Relaxed point defects in GeAs2Se4 (R-3m)

Each is one defect in a periodic cell, named by the atoms that it adds and removes. Nearby atoms may have rearranged, and its site needn't be the most stable one. Unless it was free, the lattice is the bulk crystal's, which may come from another functional.

Na in place of one Ge atom (As14Ge6NaSe28, charge -1), relaxed in r2SCAN+rVV10:
49
Lattice="-9.5497 -3.3081 0 -7.6398 6.6162 0 -1.9099 -1.1027 -12.5644" pbc="T T T"
Ge -7.668 2.208 -12.552
Ge -5.736 -1.093 -12.545
Se -11.455 -0.012 -10.957
Se -13.355 3.314 -10.954
Se -9.509 -3.299 -10.869
Se -15.277 -0.005 -10.919
Se -7.638 -0.002 -10.946
Se -3.862 0.021 -10.88
Se -9.531 3.26 -10.898
As -11.383 -2.228 -9.17
As -7.666 -2.24 -9.216
As -13.336 1.104 -9.173
As -5.632 1.111 -9.172
As -9.496 1.163 -9.186
As -7.608 4.383 -9.197
As -11.469 4.452 -9.154
Se -13.323 -1.056 -7.759
Se -9.48 -1.12 -7.771
Se -5.65 -1.078 -7.756
Se -15.219 2.212 -7.785
Se -11.418 2.222 -7.768
Se -7.624 2.246 -7.756
Se -9.507 5.543 -7.776
Se -9.593 -3.338 -4.801
Se -11.473 -0.046 -4.814
Se -7.684 -0.017 -4.8
Se -3.883 -0.003 -4.789
Se -13.446 3.284 -4.811
Se -9.62 3.323 -4.805
Se -5.776 3.264 -4.812
As -11.503 -2.169 -3.376
As -7.642 -2.244 -3.409
As -9.594 1.04 -3.391
As -13.467 1.103 -3.406
As -5.763 1.105 -3.403
As -11.434 4.441 -3.362
As -7.72 4.446 -3.419
Se -9.565 -1.053 -1.684
Se -15.236 2.189 -1.703
Se -3.817 2.203 -1.665
Se -9.59 5.502 -1.702
Se -5.741 -1.107 -1.625
Se -11.459 2.21 -1.631
Se -7.644 2.212 -1.617
Na -9.549 -3.305 -0.009
Ge -11.434 -0.004 -0.008
Ge -7.644 0.019 -0.012
Ge -13.358 3.3 -0.041
Ge -9.548 3.295 -0.013
